Relaxed point defects in Na3Ag8Pb (R3m)

Each is one defect in a periodic cell, named by the atoms that it adds and removes. Nearby atoms may have rearranged, and its site needn't be the most stable one. Unless it was free, the lattice is the bulk crystal's, which may come from another functional.

One Ag vacancy (Ag31Na12Pb4), relaxed in r2SCAN:
47
Lattice="11.2121 0 0 -5.606 9.7099 0 22.4241 -12.9466 9.159" pbc="T T T"
Ag 7.009 -2.427 1.731
Ag 9.813 -2.433 1.734
Ag 12.611 -2.433 1.734
Ag 15.415 -2.427 1.731
Ag 8.405 0.005 1.734
Ag 14.019 0.005 1.734
Ag 4.219 2.436 1.685
Ag 6.993 2.436 1.685
Ag 9.804 2.428 1.734
Ag 12.62 2.428 1.734
Ag 5.606 4.838 1.685
Ag 11.212 4.853 1.731
Na 14.009 -4.859 3.467
Na 19.627 -4.859 3.467
Na 11.212 0 3.494
Na 16.818 0.007 3.467
Ag 11.212 -3.223 4.032
Ag 16.818 -3.237 4.025
Ag 8.421 1.612 4.032
Ag 14.004 1.612 4.032
Na 16.818 -6.48 4.626
Na 22.424 -6.473 4.614
Na 14.009 -1.615 4.626
Na 19.627 -1.615 4.626
Ag 21.015 -8.901 6.312
Ag 23.833 -8.901 6.312
Ag 19.617 -6.479 6.312
Ag 25.231 -6.479 6.312
Ag 15.422 -4.043 6.32
Ag 18.214 -4.043 6.32
Ag 21.026 -4.039 6.312
Ag 23.823 -4.039 6.312
Ag 16.818 -1.624 6.32
Ag 18.206 -8.909 6.399
Ag 26.642 -8.909 6.399
Ag 22.424 -1.603 6.399
Pb 25.277 -11.3 8.023
Pb 30.784 -11.3 8.023
Pb 28.03 -6.53 8.023
Pb 22.424 -6.473 8.079
Ag 22.424 -9.725 8.604
Ag 19.608 -4.848 8.604
Ag 25.24 -4.848 8.604
Na 16.818 -3.237 9.147
Na 28.03 -12.918 9.158
Na 25.252 -8.106 9.158
Na 30.808 -8.106 9.158
